Relaxed point defects in CaMgSiO4 (Pnma)

Each is one defect in a periodic cell, named by the atoms that it adds and removes. Nearby atoms may have rearranged, and its site needn't be the most stable one. Unless it was free, the lattice is the bulk crystal's, which may come from another functional.

I in place of one O atom (Ca16IMg16O63Si16, charge +1), loosely relaxed in r2SCAN:
112
Lattice="0 -6.3659 -9.6292 0 6.3659 -9.6292 11.0906 -6.3659 0" pbc="T T T"
O 1.622 -0.292 -17.94
Si 0.873 -1.599 -17.262
Mg 5.528 -3.186 -16.858
Si 9.999 -4.774 -16.441
O 9.43 -6.083 -15.686
O 9.43 -3.465 -15.686
O 6.44 -1.589 -15.653
O 6.094 -4.775 -15.647
O 0.775 -1.634 -15.642
O 3.897 -3.458 -15.546
I 1.254 1.59 -15.432
Si 4.619 -4.775 -14.883
Ca 3.026 -1.54 -14.588
Mg 10.832 -6.562 -14.252
Ca 7.912 -4.774 -14.253
Mg 10.833 -2.986 -14.255
Si 6.437 -1.561 -14.035
O 7.176 -6.692 -13.348
O 4.686 -4.774 -13.263
O 7.175 -2.856 -13.347
O 4.952 -1.579 -13.296
O 7.145 -0.257 -13.342
O 10.134 -4.775 -13.202
O 10.472 -8.104 -13.129
O 1.644 -2.942 -13.114
O 1.543 -0.349 -13.05
Si 0.883 -1.683 -12.397
Ca 2.427 1.591 -12.17
Mg 5.545 -6.404 -12.09
Ca 2.516 -4.775 -12.11
Mg 5.545 -3.145 -12.091
Mg 5.49 0.019 -12.087
Ca 8.548 -7.991 -11.861
Ca 8.548 -1.558 -11.862
Si 10.164 -4.774 -11.574
O 6.238 -4.774 -10.995
O 9.468 -9.841 -10.91
O 9.453 -6.096 -10.919
O 9.451 -3.453 -10.919
O 6.071 1.591 -10.881
O 6.353 -7.994 -10.841
O 0.589 -4.775 -10.78
O 0.848 -1.655 -10.785
O 6.353 -1.558 -10.841
O 3.878 0.289 -10.764
O 0.551 1.592 -10.832
O 3.879 2.894 -10.765
O 0.847 4.837 -10.786
O 3.991 -6.067 -10.666
O 3.991 -3.482 -10.667
Si 4.852 -4.774 -10.138
Si 4.614 1.591 -10.089
Ca 3.066 -7.994 -9.736
Ca 3.066 -1.556 -9.736
Mg 11.069 -9.531 -9.614
Mg 11.081 -6.371 -9.617
Mg 11.08 -3.178 -9.618
Mg 11.068 -0.019 -9.615
Ca 7.96 1.591 -9.597
Ca 8.028 -4.775 -9.499
Si 6.43 -7.995 -9.224
Si 6.431 -1.556 -9.224
O 7.221 -6.704 -8.587
O 7.221 -2.846 -8.585
O 7.158 -9.298 -8.54
O 5.067 -4.775 -8.535
O 7.159 -0.252 -8.54
O 4.668 1.592 -8.469
O 10.139 -11.141 -8.394
O 4.978 -7.956 -8.436
O 10.5 -7.972 -8.407
O 10.23 -4.774 -8.408
O 4.978 -1.593 -8.435
O 10.499 -1.578 -8.407
O 1.622 -2.892 -8.31
O 1.61 -0.287 -8.308
O 1.61 3.468 -8.31
Ca 2.882 -4.776 -8.054
Si 0.873 -1.586 -7.632
Ca 2.467 1.591 -7.332
Mg 5.67 -6.388 -7.229
Mg 5.67 -3.162 -7.229
Mg 5.528 0.002 -7.23
Ca 8.6 -7.936 -7.139
Ca 8.6 -1.613 -7.138
Si 10.187 -4.774 -6.789
O 4.01 -6.093 -6.064
O 9.456 -6.081 -6.116
O 4.011 -3.457 -6.064
O 9.456 -3.468 -6.116
O 6.201 -4.775 -6.025
O 0.773 -1.552 -6.012
O 6.438 -1.595 -6.023
O 0.567 1.591 -6.025
O 3.898 0.274 -5.917
Si 4.683 -4.775 -5.35
Ca 3.027 -1.644 -4.958
Mg 0.01 0.053 -4.792
Mg 0.011 3.131 -4.793
Ca 8.052 -4.774 -4.676
Si 6.438 -1.622 -4.406
O 4.618 -4.775 -3.722
O 7.145 -2.925 -3.712
O 4.952 -1.603 -3.666
O 10.269 -4.774 -3.565
O 10.473 -7.812 -3.5
O 1.645 -0.242 -3.484
O 1.545 -2.835 -3.422
Si 0.884 -1.502 -2.769
Mg 5.49 -3.203 -2.459
Si 10.216 -4.774 -1.948
O 9.468 -6.074 -1.281

I in place of one O atom (Ca16IMg16O63Si16, charge -1), loosely relaxed in r2SCAN:
112
Lattice="0 -6.3659 -9.6292 0 6.3659 -9.6292 11.0906 -6.3659 0" pbc="T T T"
Mg 0.003 0.04 -19.164
O 1.703 -0.367 -17.916
Si 0.895 -1.63 -17.254
Mg 5.538 -3.194 -16.879
Si 9.395 -4.776 -16.787
O 9.51 -6.088 -15.681
O 9.507 -3.461 -15.682
O 6.449 -1.628 -15.668
O 6.046 -4.776 -15.636
O 0.816 -1.69 -15.637
O 3.862 -3.455 -15.547
I 1.468 1.59 -15.158
Si 4.581 -4.776 -14.887
Ca 3.013 -1.507 -14.583
Mg 10.833 -6.512 -14.329
Ca 7.966 -4.776 -14.345
Mg 10.83 -3.039 -14.329
Si 6.444 -1.592 -14.05
O 7.169 -2.887 -13.35
O 7.157 -0.287 -13.358
O 7.169 -6.664 -13.35
O 4.648 -4.775 -13.265
O 4.956 -1.594 -13.316
O 10.113 -4.775 -13.172
O 10.48 -8.053 -13.145
O 1.591 -2.983 -13.124
O 1.65 -0.418 -12.934
Si 0.873 -1.712 -12.379
Ca 2.432 1.59 -12.179
Mg 5.53 -6.384 -12.106
Ca 2.494 -4.776 -12.121
Mg 5.531 -3.166 -12.107
Mg 5.496 0.01 -12.106
Ca 8.557 -7.988 -11.866
Ca 8.557 -1.563 -11.867
Si 10.146 -4.775 -11.56
O 6.19 -4.775 -10.97
O 9.466 -9.84 -10.887
O 6.313 -7.94 -10.879
O 9.434 -6.097 -10.896
O 9.433 -3.454 -10.896
O 6.315 -1.613 -10.879
O 6.074 1.59 -10.902
O 0.596 -4.775 -10.822
O 0.805 -1.709 -10.765
O 3.893 0.288 -10.769
O 0.537 1.591 -10.826
O 3.894 2.893 -10.77
O 0.802 4.889 -10.765
O 3.956 -6.072 -10.701
O 3.956 -3.478 -10.703
Si 4.783 -4.775 -10.133
Si 4.628 1.59 -10.099
Ca 3.039 -7.998 -9.765
Ca 3.039 -1.554 -9.765
Mg 11.064 -6.383 -9.616
Mg 11.063 -3.167 -9.615
Ca 7.931 1.591 -9.558
Ca 8.009 -4.776 -9.499
Mg 0.004 -3.225 -9.534
Si 6.374 -7.95 -9.261
Si 6.375 -1.603 -9.261
O 7.082 -9.258 -8.625
O 7.182 -6.68 -8.601
O 7.183 -2.871 -8.6
O 7.083 -0.294 -8.627
O 4.932 -7.926 -8.453
O 4.962 -4.775 -8.531
O 4.933 -1.625 -8.453
O 4.666 1.591 -8.478
O 10.521 -7.961 -8.393
O 10.198 -4.774 -8.41
O 10.521 -1.589 -8.392
O 10.623 -11.141 -8.296
O 1.704 -2.817 -8.286
O 1.597 -0.244 -8.337
O 1.597 3.425 -8.336
Ca 2.758 -4.776 -7.977
Si 0.895 -1.554 -7.624
Mg 5.54 0.008 -7.25
Ca 2.448 1.59 -7.322
Ca 8.597 -8.029 -7.166
Mg 5.668 -6.386 -7.239
Mg 5.669 -3.165 -7.239
Ca 8.597 -1.519 -7.165
Si 10.15 -4.774 -6.792
O 9.425 -6.091 -6.128
O 6.252 -4.776 -6.057
O 9.425 -3.457 -6.128
O 4.107 -6.121 -6.034
O 4.109 -3.431 -6.033
O 6.448 -1.56 -6.037
O 0.815 -1.495 -6.008
O 0.531 1.591 -6.03
O 3.863 0.268 -5.918
Si 4.74 -4.776 -5.346
Ca 3.012 -1.678 -4.952
Mg 11.077 -6.327 -4.804
Mg 11.077 -3.223 -4.804
Ca 8.046 -4.775 -4.674
Si 6.444 -1.593 -4.42
O 4.706 -4.776 -3.715
O 7.157 -2.899 -3.728
O 4.956 -1.59 -3.685
O 10.217 -4.774 -3.558
O 10.48 -7.863 -3.517
O 1.591 -0.203 -3.493
O 1.649 -2.767 -3.304
Si 0.872 -1.474 -2.75
Mg 5.496 -3.196 -2.477
Si 10.203 -4.775 -1.933
O 9.465 -6.076 -1.258

I in place of one O atom (Ca16IMg16O63Si16, atomic moments summing to 0.5 μB), loosely relaxed in r2SCAN:
112
Lattice="0 -6.3659 -9.6292 0 6.3659 -9.6292 11.0906 -6.3659 0" pbc="T T T"
Mg 11.08 -6.352 -19.21
O 1.657 -0.32 -17.931
Si 0.879 -1.605 -17.261
Mg 5.534 -3.188 -16.863
Si 9.449 -4.775 -16.678
O 9.43 -6.089 -15.69
O 9.429 -3.462 -15.69
O 6.45 -1.61 -15.66
O 6.079 -4.776 -15.637
O 0.786 -1.658 -15.643
O 3.884 -3.455 -15.545
I 1.393 1.594 -15.249
Si 4.603 -4.776 -14.886
Ca 3.014 -1.509 -14.584
Mg 10.831 -6.527 -14.326
Mg 10.829 -3.023 -14.326
Ca 7.917 -4.776 -14.233
Si 6.438 -1.571 -14.043
O 7.152 -0.27 -13.35
O 7.163 -6.687 -13.34
O 4.672 -4.775 -13.265
O 7.164 -2.865 -13.339
O 4.952 -1.581 -13.307
O 10.474 -8.062 -13.151
O 10.1 -4.774 -13.185
O 1.605 -2.971 -13.12
O 1.611 -0.396 -12.974
Si 0.872 -1.7 -12.39
Ca 2.43 1.59 -12.19
Mg 5.53 -6.403 -12.093
Ca 2.505 -4.775 -12.113
Mg 5.531 -3.148 -12.094
Mg 5.491 0.019 -12.1
Ca 8.558 -7.986 -11.87
Ca 8.558 -1.564 -11.87
Si 10.15 -4.775 -11.567
O 6.212 -4.775 -10.985
O 9.462 -9.843 -10.908
O 6.34 -7.978 -10.86
O 9.438 -6.096 -10.903
O 9.437 -3.455 -10.903
O 6.342 -1.575 -10.859
O 6.074 1.59 -10.889
O 0.589 -4.775 -10.806
O 0.814 -1.693 -10.775
O 3.888 0.287 -10.767
O 0.541 1.591 -10.836
O 3.888 2.894 -10.768
O 0.812 4.873 -10.775
O 3.976 -6.072 -10.687
O 3.977 -3.477 -10.688
Si 4.815 -4.775 -10.136
Si 4.618 1.59 -10.094
Ca 3.05 -7.992 -9.751
Ca 3.049 -1.559 -9.751
Mg 11.08 -9.565 -9.58
Mg 11.071 -6.383 -9.623
Mg 11.071 -3.168 -9.622
Ca 7.943 1.59 -9.602
Ca 8.013 -4.776 -9.503
Si 6.41 -7.981 -9.243
Si 6.412 -1.571 -9.243
O 7.137 -9.282 -8.576
O 7.204 -6.696 -8.599
O 7.206 -2.856 -8.597
O 7.14 -0.271 -8.577
O 5.017 -4.776 -8.535
O 4.672 1.59 -8.473
O 10.348 -11.142 -8.389
O 4.963 -7.953 -8.448
O 10.503 -7.974 -8.402
O 10.213 -4.775 -8.41
O 4.965 -1.599 -8.448
O 10.504 -1.576 -8.401
O 1.656 -2.865 -8.301
O 1.598 -0.272 -8.323
O 1.599 3.453 -8.323
Ca 2.829 -4.776 -7.968
Si 0.878 -1.58 -7.631
Ca 2.459 1.59 -7.33
Ca 8.596 -7.947 -7.15
Mg 5.677 -6.388 -7.241
Mg 5.678 -3.165 -7.241
Mg 5.536 0.003 -7.234
Ca 8.597 -1.603 -7.149
Si 10.175 -4.775 -6.792
O 4.086 -6.11 -6.056
O 9.446 -6.083 -6.119
O 6.248 -4.776 -6.051
O 9.446 -3.467 -6.119
O 4.089 -3.441 -6.056
O 6.449 -1.577 -6.031
O 0.784 -1.527 -6.013
O 0.554 1.591 -6.029
O 3.885 0.269 -5.917
Si 4.732 -4.776 -5.354
Ca 3.014 -1.676 -4.955
Mg 0.003 0.044 -4.799
Mg 0.002 3.139 -4.801
Ca 8.054 -4.776 -4.672
Si 6.438 -1.614 -4.414
O 4.678 -4.776 -3.723
O 7.152 -2.915 -3.721
O 4.951 -1.603 -3.678
O 10.24 -4.774 -3.57
O 10.475 -7.854 -3.522
O 1.606 -0.214 -3.49
O 1.615 -2.788 -3.343
Si 0.873 -1.485 -2.76
Mg 5.491 -3.204 -2.471
Si 10.209 -4.775 -1.949
O 9.461 -6.073 -1.28

I in place of one O atom (Ca16IMg16O63Si16, charge +1), loosely relaxed in HSE06:
112
Lattice="0 -6.3659 -9.6292 0 6.3659 -9.6292 11.0906 -6.3659 0" pbc="T T T"
O 1.629 -0.292 -17.942
Si 0.881 -1.594 -17.265
Mg 5.529 -3.188 -16.86
Si 10.009 -4.774 -16.433
O 9.428 -6.08 -15.687
O 9.429 -3.468 -15.687
O 6.092 -4.775 -15.644
O 0.787 -1.629 -15.647
O 6.441 -1.59 -15.647
O 3.898 -3.462 -15.548
I 1.261 1.591 -15.454
Si 4.618 -4.775 -14.887
Ca 3.033 -1.548 -14.586
Mg 10.833 -6.558 -14.255
Ca 7.911 -4.774 -14.254
Mg 10.835 -2.989 -14.257
Si 6.441 -1.562 -14.032
O 7.178 -6.692 -13.348
O 4.681 -4.775 -13.268
O 7.177 -2.857 -13.348
O 4.958 -1.581 -13.296
O 7.148 -0.262 -13.341
O 10.137 -4.774 -13.195
O 10.478 -8.096 -13.131
O 1.644 -2.938 -13.116
O 1.547 -0.345 -13.059
Si 0.887 -1.678 -12.406
Ca 2.424 1.592 -12.165
Mg 5.546 -6.404 -12.09
Ca 2.509 -4.774 -12.113
Mg 5.546 -3.146 -12.09
Mg 5.493 0.019 -12.088
Ca 8.553 -7.993 -11.863
Ca 8.553 -1.556 -11.863
Si 10.163 -4.774 -11.57
O 6.229 -4.775 -10.99
O 9.465 -9.843 -10.912
O 9.451 -6.093 -10.918
O 9.451 -3.455 -10.917
O 6.071 1.59 -10.877
O 6.361 -7.991 -10.834
O 0.582 -4.775 -10.788
O 0.855 -1.652 -10.796
O 6.361 -1.56 -10.834
O 3.879 0.291 -10.765
O 0.548 1.592 -10.832
O 3.88 2.891 -10.765
O 0.854 4.834 -10.795
O 3.985 -6.067 -10.67
O 3.986 -3.483 -10.67
Si 4.839 -4.775 -10.141
Si 4.615 1.591 -10.092
Ca 3.069 -7.998 -9.736
Ca 3.069 -1.552 -9.735
Mg 11.072 -9.528 -9.621
Mg 11.08 -6.371 -9.613
Mg 11.08 -3.179 -9.613
Mg 11.072 -0.022 -9.621
Ca 7.962 1.591 -9.589
Ca 8.025 -4.775 -9.498
Si 6.43 -7.991 -9.219
Si 6.431 -1.559 -9.219
O 7.217 -6.702 -8.58
O 7.217 -2.848 -8.58
O 7.157 -9.293 -8.542
O 5.04 -4.775 -8.538
O 7.159 -0.257 -8.542
O 4.664 1.591 -8.476
O 10.141 -11.141 -8.384
O 4.978 -7.958 -8.436
O 10.507 -7.975 -8.405
O 10.226 -4.774 -8.402
O 4.979 -1.592 -8.436
O 10.508 -1.576 -8.404
O 1.628 -2.892 -8.313
O 1.614 -0.291 -8.309
O 1.614 3.473 -8.31
Ca 2.87 -4.775 -8.031
Si 0.879 -1.59 -7.635
Ca 2.464 1.591 -7.332
Mg 5.661 -6.39 -7.222
Mg 5.661 -3.16 -7.222
Mg 5.529 0.003 -7.23
Ca 8.603 -7.935 -7.141
Ca 8.604 -1.614 -7.141
Si 10.186 -4.774 -6.785
O 3.996 -6.092 -6.058
O 9.454 -6.079 -6.117
O 3.997 -3.457 -6.057
O 9.455 -3.47 -6.116
O 6.182 -4.775 -6.02
O 0.785 -1.556 -6.017
O 6.442 -1.595 -6.017
O 0.564 1.592 -6.026
O 3.897 0.277 -5.918
Si 4.668 -4.775 -5.347
Ca 3.033 -1.636 -4.956
Mg 0.009 0.051 -4.795
Mg 0.01 3.133 -4.795
Ca 8.042 -4.774 -4.682
Si 6.442 -1.622 -4.403
O 4.611 -4.774 -3.722
O 7.149 -2.922 -3.71
O 4.958 -1.603 -3.667
O 10.263 -4.774 -3.563
O 10.478 -7.819 -3.501
O 1.644 -0.245 -3.486
O 1.549 -2.837 -3.429
Si 0.887 -1.505 -2.776
Mg 5.493 -3.203 -2.458
Si 10.211 -4.774 -1.948
O 9.464 -6.071 -1.283

I in place of one O atom (Ca16IMg16O63Si16, atomic moments summing to 0.5 μB), relaxed in HSE06:
112
Lattice="0 -6.3659 -9.6292 0 6.3659 -9.6292 11.0906 -6.3659 0" pbc="T T T"
Mg 11.08 -6.355 -19.214
O 1.661 -0.322 -17.936
Si 0.886 -1.603 -17.265
Mg 5.538 -3.189 -16.865
Si 9.46 -4.776 -16.665
O 9.434 -6.094 -15.69
O 9.433 -3.457 -15.691
O 6.453 -1.608 -15.653
O 6.076 -4.776 -15.634
O 0.798 -1.657 -15.649
O 3.885 -3.459 -15.55
I 1.401 1.591 -15.238
Si 4.6 -4.776 -14.889
Ca 3.018 -1.518 -14.583
Mg 10.833 -6.525 -14.323
Mg 10.83 -3.024 -14.323
Ca 7.915 -4.776 -14.235
Si 6.44 -1.572 -14.038
O 7.155 -0.273 -13.351
O 7.166 -6.686 -13.341
O 4.665 -4.775 -13.27
O 7.165 -2.866 -13.341
O 4.957 -1.583 -13.307
O 10.477 -8.063 -13.152
O 10.097 -4.774 -13.18
O 1.604 -2.967 -13.121
O 1.61 -0.391 -12.988
Si 0.875 -1.694 -12.399
Ca 2.423 1.591 -12.196
Mg 5.531 -6.401 -12.093
Ca 2.495 -4.775 -12.123
Mg 5.531 -3.15 -12.093
Mg 5.494 0.019 -12.099
Ca 8.562 -7.987 -11.875
Ca 8.562 -1.564 -11.875
Si 10.148 -4.775 -11.565
O 6.204 -4.776 -10.98
O 9.457 -9.843 -10.911
O 6.35 -7.974 -10.851
O 9.438 -6.095 -10.904
O 9.438 -3.456 -10.904
O 6.351 -1.579 -10.852
O 6.074 1.59 -10.883
O 0.581 -4.775 -10.812
O 0.82 -1.69 -10.787
O 3.887 0.29 -10.767
O 0.537 1.591 -10.837
O 3.888 2.891 -10.767
O 0.817 4.87 -10.787
O 3.968 -6.07 -10.691
O 3.968 -3.48 -10.691
Si 4.805 -4.775 -10.14
Si 4.619 1.59 -10.096
Ca 3.054 -7.998 -9.749
Ca 3.053 -1.553 -9.748
Mg 11.081 -9.562 -9.585
Mg 11.072 -6.381 -9.62
Mg 11.072 -3.17 -9.62
Ca 7.946 1.59 -9.592
Ca 8.013 -4.776 -9.508
Si 6.415 -7.977 -9.238
Si 6.416 -1.575 -9.238
O 7.145 -9.276 -8.575
O 7.203 -6.692 -8.593
O 7.204 -2.86 -8.592
O 7.146 -0.276 -8.576
O 4.992 -4.776 -8.54
O 4.669 1.59 -8.478
O 10.349 -11.142 -8.382
O 4.968 -7.953 -8.45
O 10.509 -7.974 -8.399
O 10.207 -4.775 -8.405
O 4.969 -1.599 -8.45
O 10.511 -1.577 -8.398
O 1.66 -2.864 -8.305
O 1.602 -0.275 -8.324
O 1.602 3.456 -8.325
Ca 2.818 -4.776 -7.943
Si 0.884 -1.582 -7.635
Ca 2.455 1.59 -7.331
Mg 5.67 -6.389 -7.235
Mg 5.671 -3.163 -7.236
Mg 5.539 0.004 -7.235
Ca 8.601 -7.941 -7.149
Ca 8.601 -1.61 -7.149
Si 10.172 -4.775 -6.79
O 9.444 -6.08 -6.121
O 9.445 -3.469 -6.12
O 4.078 -6.113 -6.049
O 6.229 -4.776 -6.042
O 4.079 -3.437 -6.049
O 6.454 -1.578 -6.024
O 0.794 -1.527 -6.02
O 0.55 1.591 -6.034
O 3.885 0.273 -5.92
Si 4.715 -4.775 -5.351
Ca 3.018 -1.667 -4.953
Mg 0.002 0.043 -4.803
Mg 0.002 3.139 -4.804
Ca 8.046 -4.775 -4.679
Si 6.44 -1.613 -4.409
O 4.675 -4.776 -3.724
O 7.154 -2.913 -3.721
O 4.957 -1.602 -3.677
O 10.233 -4.774 -3.566
O 10.477 -7.853 -3.522
O 1.604 -0.217 -3.491
O 1.612 -2.792 -3.358
Si 0.874 -1.49 -2.769
Mg 5.494 -3.204 -2.469
Si 10.202 -4.775 -1.948
O 9.456 -6.072 -1.283

I in place of one O atom (Ca16IMg16O63Si16, charge -1), loosely relaxed in HSE06:
112
Lattice="0 -6.3659 -9.6292 0 6.3659 -9.6292 11.0906 -6.3659 0" pbc="T T T"
Mg 0.009 0.042 -19.166
O 1.713 -0.371 -17.917
Si 0.902 -1.628 -17.257
Mg 5.542 -3.195 -16.882
Si 9.406 -4.775 -16.793
O 9.505 -6.087 -15.689
O 9.505 -3.463 -15.689
O 6.451 -1.625 -15.662
O 6.051 -4.777 -15.64
O 3.868 -3.459 -15.554
O 0.827 -1.689 -15.643
I 1.503 1.593 -15.147
Si 4.586 -4.777 -14.895
Ca 3.016 -1.519 -14.582
Mg 10.832 -6.503 -14.338
Ca 7.969 -4.775 -14.347
Mg 10.83 -3.046 -14.337
Si 6.446 -1.592 -14.046
O 7.174 -6.666 -13.354
O 7.173 -2.886 -13.354
O 7.16 -0.29 -13.356
O 4.648 -4.776 -13.275
O 4.962 -1.598 -13.315
O 10.483 -8.046 -13.152
O 10.108 -4.774 -13.166
O 1.59 -2.979 -13.124
O 1.647 -0.414 -12.95
Si 0.874 -1.706 -12.39
Ca 2.426 1.591 -12.178
Mg 5.534 -6.383 -12.106
Ca 2.486 -4.775 -12.131
Mg 5.533 -3.169 -12.106
Mg 5.495 0.01 -12.106
Ca 8.564 -7.988 -11.87
Ca 8.564 -1.561 -11.869
Si 10.141 -4.774 -11.557
O 6.179 -4.776 -10.961
O 9.458 -9.841 -10.885
O 6.323 -7.937 -10.872
O 9.431 -6.094 -10.893
O 9.431 -3.455 -10.893
O 6.323 -1.615 -10.872
O 6.069 1.59 -10.898
O 0.588 -4.775 -10.829
O 0.809 -1.707 -10.778
O 3.892 0.287 -10.771
O 0.529 1.591 -10.825
O 3.892 2.894 -10.771
O 0.807 4.887 -10.777
O 3.947 -6.073 -10.706
O 3.947 -3.48 -10.706
Si 4.767 -4.776 -10.137
Si 4.622 1.59 -10.105
Ca 3.041 -8 -9.762
Ca 3.041 -1.552 -9.763
Mg 11.061 -6.383 -9.613
Mg 11.061 -3.167 -9.612
Ca 7.921 1.591 -9.553
Ca 8.006 -4.775 -9.499
Mg 0.009 -3.226 -9.537
Si 6.378 -7.945 -9.256
Si 6.378 -1.606 -9.256
O 7.088 -9.253 -8.621
O 7.181 -6.677 -8.596
O 7.182 -2.874 -8.596
O 7.087 -0.298 -8.622
O 4.938 -7.925 -8.454
O 4.931 -4.776 -8.533
O 4.937 -1.627 -8.455
O 4.663 1.591 -8.486
O 10.527 -7.964 -8.39
O 10.192 -4.774 -8.403
O 10.527 -1.587 -8.389
O 10.654 -11.141 -8.28
O 1.713 -2.814 -8.287
O 1.597 -0.246 -8.339
O 1.597 3.427 -8.338
Ca 2.737 -4.775 -7.925
Si 0.901 -1.557 -7.628
Mg 5.541 0.008 -7.253
Ca 2.444 1.59 -7.325
Ca 8.601 -8.026 -7.159
Mg 5.662 -6.386 -7.234
Mg 5.662 -3.165 -7.235
Ca 8.601 -1.525 -7.159
Si 10.148 -4.775 -6.788
O 9.423 -6.088 -6.126
O 9.424 -3.462 -6.125
O 4.099 -6.124 -6.028
O 6.232 -4.775 -6.048
O 4.099 -3.428 -6.028
O 6.451 -1.562 -6.033
O 0.825 -1.495 -6.014
O 0.528 1.591 -6.029
O 3.866 0.273 -5.925
Si 4.722 -4.776 -5.342
Ca 3.016 -1.667 -4.953
Mg 11.079 -6.329 -4.805
Mg 11.079 -3.221 -4.806
Ca 8.039 -4.775 -4.677
Si 6.447 -1.594 -4.418
O 4.706 -4.776 -3.714
O 7.16 -2.895 -3.725
O 4.962 -1.588 -3.686
O 10.207 -4.774 -3.553
O 10.483 -7.87 -3.522
O 1.591 -0.206 -3.494
O 1.648 -2.77 -3.319
Si 0.874 -1.478 -2.76
Mg 5.496 -3.196 -2.477
Si 10.195 -4.775 -1.929
O 9.458 -6.073 -1.256
